Relaxed structures: Amm2 BaTiO3(010) on P-4m2 AlInP2(112) [zincblende (110)]

2 cells of BaTiO3(010) on 1 of AlInP2(112), with [001] along [1-10]; the film is strained by +1.0% and −0.5% in the plane and +0.0% along its normal. The learned potential PET-MAD placed the film on the substrate, for up to three pairs of terminations. DFT then relaxed up to 6 Å on each side of the interface, with the rest of the substrate held and the rest of the film rigid, and the same atoms of each slab alone.

The interface (9 Al, 14 Ba, 9 In, 42 O, 18 P and 14 Ti atoms), relaxed in r2SCAN+rVV10:
106
Lattice="5.6563 0 0 0 8.0216 0 0 0 51.2" pbc="T T F"
P 4.181 5.844 6.872
P 3.98 2.04 7.034
Al 5.234 3.911 7.597
In 5.264 7.989 7.551
In 2.826 5.938 9.047
Al 2.815 1.945 9.095
P 1.394 3.85 9.073
P 1.422 0.022 9.265
P 4.225 1.855 11.048
In 5.631 3.963 11.19
P 4.2 6.053 11.218
Al 5.641 7.956 11.181
P 1.414 7.875 13.072
In 2.828 1.949 13.162
Al 2.828 5.96 13.162
P 1.414 4.045 13.252
P 4.242 5.881 15.078
Al 0 3.966 15.168
In 0 7.977 15.168
P 4.242 2.051 15.258
P 1.414 3.887 17.083
Al 2.828 1.972 17.173
In 2.828 5.983 17.173
P 1.414 0.057 17.263
P 4.236 1.887 19.092
In 0 3.98 19.189
Al 0.004 7.998 19.174
P 4.248 6.083 19.266
P 1.45 7.913 21.079
In 2.847 2.014 21.213
Al 2.858 5.984 21.206
P 1.42 4.099 21.288
In 5.486 7.974 22.986
Al 5.604 4.04 23.151
P 4.094 5.879 23.207
P 4.231 2.119 23.308
O 0.765 4.022 24.777
O 0.929 7.965 24.935
Ba 2.413 1.918 25.9
Ba 2.418 5.915 25.9
O 5.256 2.002 26.342
Ti 5.408 3.848 26.324
O 5.213 6.016 26.343
Ti 5.444 7.859 26.332
O 3.768 3.976 27.465
O 3.723 8.01 27.454
O 1.042 3.976 27.58
O 0.995 7.968 27.675
Ti 2.584 7.855 28.944
Ba 5.335 1.903 29.03
O 2.467 2.011 28.973
Ti 2.585 3.85 28.957
Ba 5.339 5.913 29.026
O 2.48 6.006 28.973
O 3.878 3.962 30.337
O 3.882 7.978 30.333
O 1.043 3.963 30.417
O 1.048 7.973 30.44
Ba 2.533 1.91 31.808
O 5.301 1.998 31.809
Ti 5.429 3.852 31.808
Ba 2.533 5.921 31.808
O 5.301 6.009 31.809
Ti 5.429 7.863 31.808
O 1.025 3.975 33.21
O 3.854 3.975 33.242
O 1.025 7.985 33.21
O 3.854 7.985 33.242
Ba 5.361 1.91 34.643
O 2.472 1.998 34.644
Ti 2.601 3.852 34.644
Ba 5.361 5.921 34.643
O 2.472 6.009 34.644
Ti 2.601 7.863 34.644
O 3.853 3.975 36.046
O 3.853 7.985 36.046
O 1.026 3.975 36.077
O 1.026 7.985 36.077
Ba 2.533 1.91 37.478
O 5.301 1.998 37.48
Ti 5.429 3.852 37.479
Ba 2.533 5.921 37.478
O 5.301 6.009 37.48
Ti 5.429 7.863 37.479
O 1.025 3.975 38.881
O 3.854 3.975 38.913
O 1.025 7.985 38.881
O 3.854 7.985 38.913
Ba 5.342 1.918 40.278
O 2.474 1.999 40.33
Ti 2.606 3.865 40.334
Ba 5.342 5.929 40.278
O 2.474 6.01 40.33
Ti 2.606 7.876 40.334
O 1.02 3.965 41.639
O 1.02 7.975 41.639
O 3.768 3.975 41.794
O 3.768 7.986 41.794
Ti 5.552 3.918 43.05
Ti 5.552 7.929 43.05
O 5.192 1.975 43.13
O 5.192 5.986 43.13
Ba 2.502 1.934 43.278
Ba 2.502 5.945 43.278
O 1.097 3.963 44.306
O 1.097 7.974 44.306

The strained slab of Amm2 BaTiO3(010) alone (14 Ba, 42 O and 14 Ti atoms), relaxed in r2SCAN+rVV10:
70
Lattice="5.6563 0 0 0 8.0216 0 0 0 33.6" pbc="T T F"
O 1.144 3.95 7.15
O 1.144 7.96 7.15
Ba 2.53 1.936 8.191
Ba 2.53 5.947 8.19
O 5.227 1.95 8.319
O 5.228 5.961 8.318
Ti 5.584 3.945 8.388
Ti 5.584 7.955 8.388
O 3.791 3.959 9.644
O 3.79 7.971 9.643
O 1.039 3.96 9.812
O 1.039 7.971 9.813
O 2.501 1.989 11.112
Ti 2.635 3.865 11.113
O 2.501 6 11.112
Ti 2.635 7.876 11.113
Ba 5.369 1.92 11.157
Ba 5.369 5.93 11.157
O 3.911 3.965 12.498
O 3.911 7.976 12.498
O 1.072 3.965 12.589
O 1.073 7.975 12.589
Ba 2.563 1.912 13.963
O 5.331 2 13.965
Ti 5.459 3.854 13.964
Ba 2.563 5.923 13.963
O 5.331 6.011 13.965
Ti 5.459 7.865 13.964
O 1.056 3.977 15.366
O 3.884 3.977 15.398
O 1.056 7.988 15.366
O 3.884 7.988 15.398
Ba 5.391 1.912 16.799
O 2.503 2 16.8
Ti 2.631 3.854 16.799
Ba 5.391 5.923 16.799
O 2.503 6.011 16.8
Ti 2.631 7.865 16.799
O 1.056 3.977 18.233
O 3.884 3.977 18.201
O 1.056 7.988 18.233
O 3.884 7.988 18.201
Ba 2.563 1.912 19.634
O 5.331 2 19.635
Ti 5.459 3.854 19.635
Ba 2.563 5.923 19.634
O 5.331 6.011 19.635
Ti 5.459 7.865 19.635
O 1.056 3.977 21.037
O 1.056 7.988 21.037
O 3.884 3.977 21.069
O 3.884 7.988 21.069
Ba 5.372 1.921 22.434
Ba 5.372 5.931 22.434
O 2.504 2.002 22.485
Ti 2.636 3.868 22.49
O 2.504 6.013 22.485
Ti 2.636 7.878 22.49
O 1.051 3.967 23.795
O 1.051 7.978 23.795
O 3.798 3.977 23.95
O 3.798 7.988 23.95
Ti 5.583 3.92 25.206
Ti 5.583 7.931 25.206
O 5.222 1.977 25.285
O 5.222 5.988 25.285
Ba 2.532 1.936 25.434
Ba 2.532 5.947 25.434
O 1.127 3.966 26.462
O 1.127 7.976 26.462
